Relaxed structures from a DFT study of these cases:
- the reaction MeSO3H → CH3SO2* + HO* (MeSO3H = methanesulfonic acid) on bare Ru(0001)
- the reaction MeSO3H → CH3O3S* + H* (by C-H scission; MeSO3H = methanesulfonic acid) on bare Ru(0001)
- the reaction MeSO3H → O3SMe* + H* (by O-H scission; MeSO3H = methanesulfonic acid) on bare Ru(0001)
- methanesulfonic acid adsorbed on bare Ru(0001)

They can include metastable forms and reference structures, such as a clean host or a free molecule. Learned potentials proposed many of the starting structures, and made any amorphous part.

A slab (CH4O3Ru64S), relaxed in r2SCAN+rVV10 with the first 32 atoms held:
73
Lattice="10.788 0 0 -5.394 9.3427 0 0 0 25" pbc="T T F"
Ru 0 1.557 6
Ru 2.697 1.557 6
Ru 5.394 1.557 6
Ru 8.091 1.557 6
Ru -1.348 3.893 6
Ru 1.348 3.893 6
Ru 4.045 3.893 6
Ru 6.743 3.893 6
Ru -2.697 6.228 6
Ru 0 6.228 6
Ru 2.697 6.228 6
Ru 5.394 6.228 6
Ru -4.045 8.564 6
Ru -1.348 8.564 6
Ru 1.348 8.564 6
Ru 4.045 8.564 6
Ru 1.348 0.779 8.126
Ru 4.045 0.779 8.126
Ru 6.743 0.779 8.126
Ru 9.44 0.779 8.126
Ru 0 3.114 8.126
Ru 2.697 3.114 8.126
Ru 5.394 3.114 8.126
Ru 8.091 3.114 8.126
Ru -1.348 5.45 8.126
Ru 1.348 5.45 8.126
Ru 4.045 5.45 8.126
Ru 6.743 5.45 8.126
Ru -2.697 7.786 8.126
Ru 0 7.786 8.126
Ru 2.697 7.786 8.126
Ru 5.394 7.786 8.126
Ru 2.696 1.557 10.25
Ru 1.347 3.895 10.249
Ru 6.741 3.897 10.245
Ru 5.394 6.231 10.238
Ru 0 1.56 10.261
Ru 5.388 1.555 10.255
Ru 8.089 1.558 10.251
Ru -1.35 3.892 10.261
Ru 4.041 3.892 10.253
Ru -2.698 6.231 10.256
Ru 0 6.228 10.255
Ru 2.69 6.228 10.256
Ru -4.049 8.567 10.261
Ru -1.353 8.566 10.258
Ru 1.344 8.565 10.26
Ru 4.044 8.566 10.253
Ru 1.337 0.801 12.299
Ru 4.054 0.794 12.302
Ru 6.735 0.782 12.305
Ru 9.437 0.782 12.303
Ru 0.011 3.096 12.298
Ru 2.689 3.113 12.307
Ru 5.4 3.125 12.309
Ru 8.072 3.105 12.299
Ru -1.342 5.434 12.333
Ru 6.698 5.422 12.276
Ru 1.367 5.456 12.301
Ru 4.053 5.454 12.306
Ru -2.715 7.798 12.336
Ru 0.037 7.811 12.291
Ru 2.691 7.783 12.304
Ru 5.371 7.785 12.294
H 6.818 5.18 14.588
O -1.285 5.598 14.612
O -2.644 7.665 14.631
S -2.331 6.385 15.245
O 7.179 5.53 15.478
C -1.864 6.684 16.905
H -0.965 7.296 16.86
H -1.665 5.727 17.382
H -2.675 7.217 17.396

A slab (CH4O3Ru64S), relaxed in r2SCAN+rVV10 with the first 32 atoms held:
73
Lattice="10.788 0 0 -5.394 9.3427 0 0 0 25" pbc="T T F"
Ru 0 1.557 6
Ru 2.697 1.557 6
Ru 5.394 1.557 6
Ru 8.091 1.557 6
Ru -1.348 3.893 6
Ru 1.348 3.893 6
Ru 4.045 3.893 6
Ru 6.743 3.893 6
Ru -2.697 6.228 6
Ru 0 6.228 6
Ru 2.697 6.228 6
Ru 5.394 6.228 6
Ru -4.045 8.564 6
Ru -1.348 8.564 6
Ru 1.348 8.564 6
Ru 4.045 8.564 6
Ru 1.348 0.779 8.126
Ru 4.045 0.779 8.126
Ru 6.743 0.779 8.126
Ru 9.44 0.779 8.126
Ru 0 3.114 8.126
Ru 2.697 3.114 8.126
Ru 5.394 3.114 8.126
Ru 8.091 3.114 8.126
Ru -1.348 5.45 8.126
Ru 1.348 5.45 8.126
Ru 4.045 5.45 8.126
Ru 6.743 5.45 8.126
Ru -2.697 7.786 8.126
Ru 0 7.786 8.126
Ru 2.697 7.786 8.126
Ru 5.394 7.786 8.126
Ru -0.002 1.561 10.248
Ru 2.705 1.551 10.238
Ru 8.085 1.561 10.248
Ru 1.339 3.9 10.243
Ru 4.044 3.886 10.23
Ru 5.398 6.24 10.244
Ru 5.389 1.555 10.266
Ru -1.356 3.896 10.26
Ru 6.746 3.889 10.252
Ru -2.689 6.229 10.264
Ru -0.002 6.23 10.262
Ru 2.688 6.233 10.265
Ru -4.047 8.561 10.259
Ru -1.35 8.566 10.262
Ru 1.349 8.568 10.253
Ru 4.039 8.564 10.256
Ru 1.347 0.741 12.286
Ru 4.043 0.758 12.304
Ru 6.744 0.771 12.306
Ru 9.426 0.764 12.295
Ru -0.035 3.079 12.326
Ru 2.678 3.099 12.347
Ru 5.405 3.131 12.32
Ru 8.097 3.093 12.294
Ru 6.727 5.436 12.317
Ru -1.375 5.468 12.299
Ru 1.362 5.491 12.332
Ru 4.089 5.464 12.288
Ru -2.685 7.793 12.303
Ru -0.017 7.805 12.301
Ru 2.699 7.816 12.297
Ru 5.39 7.83 12.294
O 5.406 4.71 13.869
S 1.805 3.607 14.366
O 0.421 2.981 14.457
O 1.677 5.118 14.47
H 5.544 4.892 14.804
C 2.53 3.159 15.933
H 2.581 2.072 15.97
H 3.527 3.593 15.972
H 1.887 3.559 16.717

A slab (CH4O3Ru64S), relaxed in r2SCAN+rVV10 with the first 32 atoms held:
73
Lattice="10.788 0 0 -5.394 9.3427 0 0 0 25" pbc="T T F"
Ru 0 1.557 6
Ru 2.697 1.557 6
Ru 5.394 1.557 6
Ru 8.091 1.557 6
Ru -1.348 3.893 6
Ru 1.348 3.893 6
Ru 4.045 3.893 6
Ru 6.743 3.893 6
Ru -2.697 6.228 6
Ru 0 6.228 6
Ru 2.697 6.228 6
Ru 5.394 6.228 6
Ru -4.045 8.564 6
Ru -1.348 8.564 6
Ru 1.348 8.564 6
Ru 4.045 8.564 6
Ru 1.348 0.779 8.126
Ru 4.045 0.779 8.126
Ru 6.743 0.779 8.126
Ru 9.44 0.779 8.126
Ru 0 3.114 8.126
Ru 2.697 3.114 8.126
Ru 5.394 3.114 8.126
Ru 8.091 3.114 8.126
Ru -1.348 5.45 8.126
Ru 1.348 5.45 8.126
Ru 4.045 5.45 8.126
Ru 6.743 5.45 8.126
Ru -2.697 7.786 8.126
Ru 0 7.786 8.126
Ru 2.697 7.786 8.126
Ru 5.394 7.786 8.126
Ru -1.349 3.892 10.244
Ru 4.043 3.894 10.249
Ru -4.049 8.567 10.248
Ru 1.348 8.566 10.241
Ru -0.003 1.559 10.259
Ru 2.694 1.561 10.258
Ru 5.393 1.56 10.253
Ru 8.088 1.56 10.254
Ru 1.346 3.896 10.257
Ru 6.74 3.892 10.254
Ru -2.697 6.229 10.257
Ru -0.002 6.231 10.263
Ru 2.692 6.229 10.26
Ru 5.389 6.229 10.257
Ru -1.349 8.564 10.253
Ru 4.044 8.566 10.256
Ru 1.345 0.783 12.302
Ru 4.048 0.776 12.304
Ru 6.737 0.773 12.305
Ru 9.43 0.78 12.306
Ru -0.013 3.093 12.297
Ru 2.702 3.091 12.296
Ru 5.39 3.117 12.304
Ru 8.092 3.119 12.305
Ru 6.74 5.449 12.304
Ru -1.381 5.457 12.298
Ru 1.347 5.451 12.349
Ru 4.068 5.459 12.296
Ru -2.693 7.785 12.305
Ru -0.022 7.813 12.297
Ru 2.708 7.809 12.297
Ru 5.387 7.785 12.303
O 1.448 5.212 14.536
H -0.625 6.653 14.462
H 1.875 7.96 15.022
O -0.482 6.458 15.441
S 0.958 5.914 15.725
C 1.93 7.364 15.938
H 2.953 7.041 16.125
H 1.53 7.914 16.787
O 0.914 5.168 16.932

A slab (CH4O3Ru64S), relaxed in r2SCAN+rVV10 with the first 32 atoms held:
73
Lattice="10.788 0 0 -5.394 9.3427 0 0 0 25" pbc="T T F"
Ru 0 1.557 6
Ru 2.697 1.557 6
Ru 5.394 1.557 6
Ru 8.091 1.557 6
Ru -1.348 3.893 6
Ru 1.348 3.893 6
Ru 4.045 3.893 6
Ru 6.743 3.893 6
Ru -2.697 6.228 6
Ru 0 6.228 6
Ru 2.697 6.228 6
Ru 5.394 6.228 6
Ru -4.045 8.564 6
Ru -1.348 8.564 6
Ru 1.348 8.564 6
Ru 4.045 8.564 6
Ru 1.348 0.779 8.126
Ru 4.045 0.779 8.126
Ru 6.743 0.779 8.126
Ru 9.44 0.779 8.126
Ru 0 3.114 8.126
Ru 2.697 3.114 8.126
Ru 5.394 3.114 8.126
Ru 8.091 3.114 8.126
Ru -1.348 5.45 8.126
Ru 1.348 5.45 8.126
Ru 4.045 5.45 8.126
Ru 6.743 5.45 8.126
Ru -2.697 7.786 8.126
Ru 0 7.786 8.126
Ru 2.697 7.786 8.126
Ru 5.394 7.786 8.126
Ru 0.003 1.548 10.244
Ru 5.394 1.56 10.248
Ru 8.08 1.556 10.246
Ru -1.352 3.901 10.237
Ru -0.008 6.234 10.243
Ru 2.701 6.227 10.24
Ru 2.696 1.56 10.262
Ru 1.361 3.891 10.252
Ru 4.043 3.891 10.255
Ru 6.733 3.899 10.258
Ru -2.704 6.227 10.259
Ru 5.394 6.229 10.262
Ru -4.045 8.563 10.261
Ru -1.351 8.568 10.258
Ru 1.348 8.565 10.252
Ru 4.046 8.564 10.273
Ru 1.387 0.756 12.3
Ru 4.031 0.799 12.3
Ru 6.715 0.783 12.289
Ru 9.428 0.791 12.318
Ru -0.017 3.07 12.287
Ru 2.716 3.104 12.303
Ru 5.383 3.116 12.305
Ru 8.106 3.092 12.305
Ru -1.372 5.439 12.322
Ru 4.055 5.453 12.305
Ru 6.71 5.457 12.301
Ru -2.73 7.805 12.298
Ru 0.02 7.828 12.327
Ru 2.723 7.793 12.29
Ru 5.403 7.769 12.304
Ru 1.356 5.453 12.355
O -1.349 2.372 13.844
S 0.46 5.961 14.369
O -0.926 5.337 14.461
O 0.326 7.472 14.466
H -1.362 2.53 14.793
C 1.196 5.527 15.934
H 1.292 4.443 15.963
H 2.175 6.001 15.975
H 0.537 5.897 16.72

A slab (CH4O3Ru64S), relaxed in r2SCAN+rVV10 with the first 32 atoms held:
73
Lattice="10.788 0 0 -5.394 9.3427 0 0 0 25" pbc="T T F"
Ru 0 1.557 6
Ru 2.697 1.557 6
Ru 5.394 1.557 6
Ru 8.091 1.557 6
Ru -1.348 3.893 6
Ru 1.348 3.893 6
Ru 4.045 3.893 6
Ru 6.743 3.893 6
Ru -2.697 6.228 6
Ru 0 6.228 6
Ru 2.697 6.228 6
Ru 5.394 6.228 6
Ru -4.045 8.564 6
Ru -1.348 8.564 6
Ru 1.348 8.564 6
Ru 4.045 8.564 6
Ru 1.348 0.779 8.126
Ru 4.045 0.779 8.126
Ru 6.743 0.779 8.126
Ru 9.44 0.779 8.126
Ru 0 3.114 8.126
Ru 2.697 3.114 8.126
Ru 5.394 3.114 8.126
Ru 8.091 3.114 8.126
Ru -1.348 5.45 8.126
Ru 1.348 5.45 8.126
Ru 4.045 5.45 8.126
Ru 6.743 5.45 8.126
Ru -2.697 7.786 8.126
Ru 0 7.786 8.126
Ru 2.697 7.786 8.126
Ru 5.394 7.786 8.126
Ru 2.691 1.558 10.247
Ru -0.003 6.229 10.249
Ru -4.05 8.565 10.237
Ru 1.347 8.568 10.249
Ru -0.003 1.559 10.256
Ru 5.397 1.557 10.256
Ru 8.089 1.556 10.259
Ru -1.351 3.897 10.254
Ru 1.349 3.897 10.261
Ru 4.043 3.894 10.251
Ru 6.743 3.892 10.26
Ru -2.695 6.226 10.256
Ru 2.692 6.232 10.261
Ru 5.392 6.229 10.252
Ru -1.348 8.564 10.253
Ru 4.043 8.564 10.26
Ru 1.393 0.762 12.278
Ru 4.031 0.784 12.31
Ru 6.721 0.784 12.302
Ru 9.436 0.763 12.338
Ru 0.005 3.137 12.332
Ru 2.71 3.106 12.3
Ru 5.391 3.112 12.305
Ru 8.047 3.14 12.291
Ru -1.368 5.47 12.299
Ru 1.357 5.474 12.298
Ru 4.04 5.454 12.302
Ru 6.746 5.452 12.304
Ru -2.706 7.796 12.304
Ru 0.001 7.785 12.306
Ru 2.682 7.771 12.3
Ru 5.402 7.77 12.294
O 9.549 0.884 14.636
H 1.593 1.128 14.57
O -0.202 3.129 14.609
S -0.312 1.824 15.242
O 1.094 1.195 15.459
C -0.797 2.058 16.908
H 8.99 2.486 16.874
H 9.983 1.089 17.399
H -0.093 2.741 17.375

A slab (CH4O3Ru64S), relaxed in r2SCAN+rVV10 with the first 32 atoms held:
73
Lattice="10.788 0 0 -5.394 9.3427 0 0 0 25" pbc="T T F"
Ru 0 1.557 6
Ru 2.697 1.557 6
Ru 5.394 1.557 6
Ru 8.091 1.557 6
Ru -1.348 3.893 6
Ru 1.348 3.893 6
Ru 4.045 3.893 6
Ru 6.743 3.893 6
Ru -2.697 6.228 6
Ru 0 6.228 6
Ru 2.697 6.228 6
Ru 5.394 6.228 6
Ru -4.045 8.564 6
Ru -1.348 8.564 6
Ru 1.348 8.564 6
Ru 4.045 8.564 6
Ru 1.348 0.779 8.126
Ru 4.045 0.779 8.126
Ru 6.743 0.779 8.126
Ru 9.44 0.779 8.126
Ru 0 3.114 8.126
Ru 2.697 3.114 8.126
Ru 5.394 3.114 8.126
Ru 8.091 3.114 8.126
Ru -1.348 5.45 8.126
Ru 1.348 5.45 8.126
Ru 4.045 5.45 8.126
Ru 6.743 5.45 8.126
Ru -2.697 7.786 8.126
Ru 0 7.786 8.126
Ru 2.697 7.786 8.126
Ru 5.394 7.786 8.126
Ru -0.002 1.559 10.25
Ru 5.393 1.558 10.243
Ru -2.696 6.232 10.249
Ru 2.697 6.23 10.245
Ru 2.694 1.556 10.253
Ru 8.09 1.56 10.26
Ru -1.352 3.892 10.257
Ru 1.343 3.893 10.255
Ru 4.048 3.895 10.253
Ru 6.74 3.891 10.262
Ru -0.004 6.23 10.255
Ru 5.39 6.231 10.262
Ru -4.046 8.565 10.251
Ru -1.354 8.565 10.254
Ru 1.346 8.568 10.255
Ru 4.045 8.566 10.26
Ru 1.341 0.779 12.307
Ru 4.045 0.783 12.304
Ru 6.729 0.76 12.296
Ru 9.449 0.76 12.298
Ru 0.017 3.121 12.299
Ru 2.698 3.118 12.306
Ru 5.347 3.109 12.291
Ru 8.091 3.112 12.341
Ru 1.344 5.449 12.302
Ru 4.032 5.444 12.302
Ru -1.319 5.475 12.29
Ru 6.734 5.47 12.316
Ru -2.692 7.796 12.303
Ru -0.009 7.787 12.304
Ru 2.695 7.787 12.302
Ru 5.386 7.801 12.303
O 7.984 3.092 14.578
H 5.747 4.732 14.569
O 6.605 5.151 14.847
H -1.539 5.612 14.967
S 7.569 4.084 15.56
C -1.876 5.155 15.905
H -1.09 4.53 16.327
H -2.211 5.908 16.614
O 6.963 3.59 16.749

A slab (CH4O3Ru64S), relaxed in r2SCAN+rVV10 with the first 32 atoms held:
73
Lattice="10.788 0 0 -5.394 9.3427 0 0 0 25" pbc="T T F"
Ru 0 1.557 6
Ru 2.697 1.557 6
Ru 5.394 1.557 6
Ru 8.091 1.557 6
Ru -1.348 3.893 6
Ru 1.348 3.893 6
Ru 4.045 3.893 6
Ru 6.743 3.893 6
Ru -2.697 6.228 6
Ru 0 6.228 6
Ru 2.697 6.228 6
Ru 5.394 6.228 6
Ru -4.045 8.564 6
Ru -1.348 8.564 6
Ru 1.348 8.564 6
Ru 4.045 8.564 6
Ru 1.348 0.779 8.126
Ru 4.045 0.779 8.126
Ru 6.743 0.779 8.126
Ru 9.44 0.779 8.126
Ru 0 3.114 8.126
Ru 2.697 3.114 8.126
Ru 5.394 3.114 8.126
Ru 8.091 3.114 8.126
Ru -1.348 5.45 8.126
Ru 1.348 5.45 8.126
Ru 4.045 5.45 8.126
Ru 6.743 5.45 8.126
Ru -2.697 7.786 8.126
Ru 0 7.786 8.126
Ru 2.697 7.786 8.126
Ru 5.394 7.786 8.126
Ru 2.691 1.563 10.245
Ru 8.093 1.564 10.245
Ru 4.04 3.892 10.249
Ru 6.744 3.893 10.25
Ru -0.002 1.551 10.257
Ru 5.393 1.558 10.256
Ru -1.354 3.893 10.265
Ru 1.349 3.892 10.265
Ru -2.706 6.233 10.251
Ru -0.003 6.226 10.257
Ru 2.7 6.233 10.251
Ru 5.392 6.224 10.257
Ru -4.043 8.568 10.256
Ru -1.347 8.563 10.255
Ru 1.343 8.563 10.254
Ru 4.037 8.569 10.256
Ru 1.357 0.758 12.293
Ru 4.027 0.789 12.324
Ru 6.755 0.79 12.325
Ru 9.425 0.757 12.292
Ru -0.003 3.083 12.322
Ru 2.73 3.098 12.29
Ru 5.391 3.127 12.303
Ru 8.052 3.098 12.291
Ru -1.383 5.467 12.317
Ru 1.377 5.467 12.317
Ru 4.065 5.454 12.293
Ru 6.715 5.453 12.293
Ru -2.724 7.803 12.294
Ru -0.004 7.808 12.304
Ru 2.718 7.801 12.294
Ru 5.389 7.787 12.296
H 5.393 0.011 13.396
O -0.003 3.262 14.514
O -1.231 5.391 14.51
O 1.227 5.392 14.51
S -0.002 4.682 14.922
C -0.002 4.686 16.678
H -0.901 4.173 17.01
H 0.892 4.165 17.011
H 0.003 5.723 17.007

A slab (CH4O3Ru64S), relaxed in r2SCAN+rVV10 with the first 32 atoms held:
73
Lattice="10.788 0 0 -5.394 9.3427 0 0 0 25" pbc="T T F"
Ru 0 1.557 6
Ru 2.697 1.557 6
Ru 5.394 1.557 6
Ru 8.091 1.557 6
Ru -1.348 3.893 6
Ru 1.348 3.893 6
Ru 4.045 3.893 6
Ru 6.743 3.893 6
Ru -2.697 6.228 6
Ru 0 6.228 6
Ru 2.697 6.228 6
Ru 5.394 6.228 6
Ru -4.045 8.564 6
Ru -1.348 8.564 6
Ru 1.348 8.564 6
Ru 4.045 8.564 6
Ru 1.348 0.779 8.126
Ru 4.045 0.779 8.126
Ru 6.743 0.779 8.126
Ru 9.44 0.779 8.126
Ru 0 3.114 8.126
Ru 2.697 3.114 8.126
Ru 5.394 3.114 8.126
Ru 8.091 3.114 8.126
Ru -1.348 5.45 8.126
Ru 1.348 5.45 8.126
Ru 4.045 5.45 8.126
Ru 6.743 5.45 8.126
Ru -2.697 7.786 8.126
Ru 0 7.786 8.126
Ru 2.697 7.786 8.126
Ru 5.394 7.786 8.126
Ru -1.35 3.894 10.248
Ru 1.351 3.896 10.242
Ru 6.739 3.895 10.242
Ru -0.002 6.231 10.246
Ru 4.044 8.564 10.25
Ru -0.007 1.559 10.266
Ru 2.695 1.557 10.252
Ru 5.395 1.561 10.258
Ru 8.09 1.559 10.252
Ru 4.046 3.893 10.257
Ru -2.701 6.226 10.258
Ru 2.695 6.229 10.262
Ru 5.395 6.228 10.259
Ru -4.051 8.566 10.253
Ru -1.349 8.567 10.253
Ru 1.345 8.566 10.252
Ru 1.352 0.779 12.3
Ru 4.045 0.783 12.3
Ru 6.717 0.793 12.296
Ru 9.45 0.781 12.316
Ru 0.006 3.102 12.312
Ru 2.696 3.07 12.285
Ru 5.403 3.093 12.295
Ru 8.071 3.128 12.33
Ru 1.319 5.439 12.344
Ru 4.066 5.436 12.325
Ru -1.376 5.468 12.291
Ru 6.767 5.454 12.296
Ru -2.7 7.783 12.299
Ru -0.038 7.809 12.285
Ru 2.689 7.816 12.321
Ru 5.433 7.81 12.287
H -1.343 2.342 13.393
C 1.32 5.436 14.522
O 3.949 5.53 14.544
O 2.707 7.675 14.542
H 1.388 4.431 14.944
H 0.481 5.989 14.947
S 2.744 6.264 14.948
O 2.778 6.288 16.54
H 3.559 6.783 16.837

A slab (CH4O3Ru64S), relaxed in r2SCAN+rVV10 with the first 32 atoms held:
73
Lattice="10.788 0 0 -5.394 9.3427 0 0 0 25" pbc="T T F"
Ru 0 1.557 6
Ru 2.697 1.557 6
Ru 5.394 1.557 6
Ru 8.091 1.557 6
Ru -1.348 3.893 6
Ru 1.349 3.893 6
Ru 4.046 3.893 6
Ru 6.743 3.893 6
Ru -2.697 6.229 6
Ru 0 6.229 6
Ru 2.697 6.229 6
Ru 5.394 6.229 6
Ru -4.045 8.564 6
Ru -1.348 8.564 6
Ru 1.349 8.564 6
Ru 4.046 8.564 6
Ru 1.349 0.779 8.126
Ru 4.045 0.779 8.126
Ru 6.743 0.779 8.126
Ru 9.44 0.779 8.126
Ru 0 3.114 8.126
Ru 2.697 3.114 8.126
Ru 5.394 3.114 8.126
Ru 8.091 3.114 8.126
Ru -1.348 5.45 8.126
Ru 1.349 5.45 8.126
Ru 4.046 5.45 8.126
Ru 6.743 5.45 8.126
Ru -2.697 7.786 8.126
Ru 0 7.786 8.126
Ru 2.697 7.786 8.126
Ru 5.394 7.786 8.126
Ru 4.042 3.893 10.249
Ru -0.003 6.233 10.247
Ru 5.392 6.231 10.249
Ru 1.346 8.567 10.238
Ru 0.001 1.557 10.26
Ru 2.697 1.56 10.259
Ru 5.393 1.56 10.26
Ru 8.089 1.559 10.253
Ru -1.351 3.894 10.251
Ru 1.351 3.89 10.256
Ru 6.737 3.896 10.261
Ru -2.7 6.226 10.261
Ru 2.698 6.228 10.254
Ru -4.05 8.564 10.254
Ru -1.351 8.566 10.256
Ru 4.048 8.564 10.256
Ru 1.305 0.804 12.291
Ru 4.057 0.79 12.338
Ru 6.76 0.78 12.294
Ru 9.439 0.775 12.304
Ru 0.001 3.118 12.305
Ru 2.682 3.13 12.302
Ru 5.399 3.135 12.3
Ru 8.085 3.117 12.303
Ru -1.335 5.442 12.3
Ru 4.046 5.45 12.306
Ru 6.726 5.431 12.298
Ru 1.337 5.46 12.31
Ru -2.713 7.77 12.332
Ru 0.037 7.756 12.277
Ru 2.684 7.788 12.305
Ru 5.367 7.792 12.3
O 4.003 0.637 14.636
H -0.153 7.429 14.578
O -2.798 7.946 14.609
S -1.732 8.705 15.244
O -0.476 7.815 15.467
H 2.33 0.306 16.869
C -2.185 9.008 16.907
H 4.038 0.169 17.399
H -2.413 8.055 17.378

A slab (CH4O3Ru64S), relaxed in r2SCAN+rVV10 with the first 32 atoms held:
73
Lattice="10.788 0 0 -5.394 9.3427 0 0 0 25" pbc="T T F"
Ru 0 1.557 6
Ru 2.697 1.557 6
Ru 5.394 1.557 6
Ru 8.091 1.557 6
Ru -1.348 3.893 6
Ru 1.348 3.893 6
Ru 4.045 3.893 6
Ru 6.743 3.893 6
Ru -2.697 6.228 6
Ru 0 6.228 6
Ru 2.697 6.228 6
Ru 5.394 6.228 6
Ru -4.045 8.564 6
Ru -1.348 8.564 6
Ru 1.348 8.564 6
Ru 4.045 8.564 6
Ru 1.348 0.779 8.126
Ru 4.045 0.779 8.126
Ru 6.743 0.779 8.126
Ru 9.44 0.779 8.126
Ru 0 3.114 8.126
Ru 2.697 3.114 8.126
Ru 5.394 3.114 8.126
Ru 8.091 3.114 8.126
Ru -1.348 5.45 8.126
Ru 1.348 5.45 8.126
Ru 4.045 5.45 8.126
Ru 6.743 5.45 8.126
Ru -2.697 7.786 8.126
Ru 0 7.786 8.126
Ru 2.697 7.786 8.126
Ru 5.394 7.786 8.126
Ru -0.013 1.557 10.244
Ru 2.703 1.554 10.245
Ru 5.388 1.559 10.249
Ru 1.348 3.898 10.238
Ru 0.002 6.226 10.247
Ru -1.352 8.571 10.249
Ru 8.087 1.562 10.258
Ru -1.367 3.9 10.278
Ru 4.05 3.896 10.255
Ru 6.739 3.889 10.256
Ru -2.702 6.226 10.251
Ru 2.697 6.228 10.254
Ru 5.389 6.23 10.258
Ru -4.052 8.563 10.275
Ru 1.34 8.568 10.26
Ru 4.041 8.565 10.257
Ru 1.343 0.798 12.318
Ru 4.075 0.776 12.296
Ru 6.741 0.791 12.305
Ru 9.396 0.76 12.302
Ru 0.014 3.078 12.296
Ru 2.678 3.081 12.301
Ru 5.397 3.113 12.306
Ru 8.065 3.101 12.307
Ru 6.72 5.447 12.302
Ru -1.361 5.485 12.316
Ru 1.377 5.453 12.318
Ru 4.076 5.462 12.296
Ru -2.734 7.798 12.281
Ru -0.029 7.774 12.318
Ru 2.719 7.809 12.294
Ru 5.37 7.77 12.303
O 1.351 2.393 13.848
O -0.815 6.699 14.151
O 1.246 5.326 14.462
H 1.359 2.635 14.78
H 1.401 8.034 14.935
S 0.14 6.058 15.214
C 0.966 7.532 15.807
H 0.227 8.169 16.293
H 1.74 7.222 16.507
